Relaxed structures: In0.875Al0.125As/AlAs0.3125Sb0.6875 on GaSb(001)

Each layer is strained to the substrate's lattice, and an alloy is one quasirandom cell.

A superlattice of the two layers (Al27As33In21Sb15), relaxed in r2SCAN:
96
Lattice="8.6394 0 0 0 8.6394 0 0 0 35.5418" pbc="T T T"
In 0.03 4.331 0.583
In 0.006 8.631 0.642
Al 4.296 4.423 0.68
In 4.317 8.558 0.716
As 6.404 4.345 2.028
As 2.241 4.338 2.09
As 2.14 8.638 2.196
As 6.502 8.629 2.173
In 6.465 2.199 3.618
In 6.491 6.451 3.645
In 2.176 2.189 3.676
In 2.151 6.463 3.67
As 4.347 2.168 5.196
As 8.615 2.176 5.174
As 4.329 6.478 5.158
As 8.633 6.468 5.181
In 4.348 4.343 6.698
In 8.612 4.33 6.709
In 4.347 8.622 6.697
In 8.611 8.632 6.71
As 2.173 0.006 8.198
As 2.164 4.318 8.169
As 6.477 4.421 8.267
As 6.464 8.54 8.293
In 2.186 2.181 9.702
In 6.459 2.177 9.697
In 2.182 6.462 9.695
Al 6.462 6.461 9.692
As 8.535 6.473 11.071
As 8.638 2.164 11.17
As 4.429 6.373 11.158
As 4.327 2.265 11.255
Al 4.351 4.339 12.634
In 8.606 4.345 12.646
In 4.343 8.617 12.613
In 8.617 8.612 12.625
As 2.268 4.339 14.013
As 6.368 4.321 14.111
As 2.166 8.622 14.095
As 6.473 0.001 14.152
In 2.182 2.18 15.569
In 2.198 6.46 15.595
In 6.455 2.156 15.66
In 6.443 6.486 15.654
As 0.032 2.152 17.14
As 0.026 6.487 17.109
As 4.284 2.137 17.196
As 4.294 6.499 17.214
Al 0.016 4.341 18.38
Al 4.216 0.003 18.545
Al 4.304 4.313 18.45
Al 0.095 8.614 18.462
Sb 6.508 4.337 19.935
As 2.123 8.615 19.94
Sb 2.131 4.332 19.954
Sb 6.506 8.624 19.966
Al 2.053 2.052 21.343
Al 2.142 6.572 21.421
Al 6.606 2.177 21.461
Al 6.491 6.464 21.53
As 0.049 2.161 22.836
Sb 4.291 2.161 22.809
As 0.035 6.478 22.824
As 4.28 6.472 22.804
Al 0.013 8.632 24.133
Al 0.109 4.331 24.196
Al 4.312 8.528 24.199
Al 4.202 4.422 24.26
As 2.14 4.341 25.677
Sb 6.491 4.336 25.694
Sb 2.146 8.627 25.704
Sb 6.498 8.621 25.69
Al 2.156 2.275 27.116
Al 2.142 6.371 27.138
Al 6.479 2.145 27.235
Al 6.495 6.493 27.263
Sb 0.041 2.148 28.749
Sb 4.275 2.156 28.738
Sb 4.275 6.479 28.742
Sb 0.044 6.488 28.751
Al 0.003 4.331 30.26
Al 4.314 4.316 30.28
Al 0.132 8.62 30.347
Al 4.18 8.637 30.333
Sb 2.145 4.327 31.806
Sb 6.493 4.335 31.801
As 2.16 8.612 31.829
Sb 6.471 8.617 31.769
Al 2.079 2.06 33.219
Al 6.575 2.149 33.294
Al 2.173 6.554 33.3
Al 6.459 6.482 33.374
As 0.027 2.131 34.616
As 0.017 6.508 34.603
Sb 4.305 2.231 34.7
As 4.296 6.409 34.702
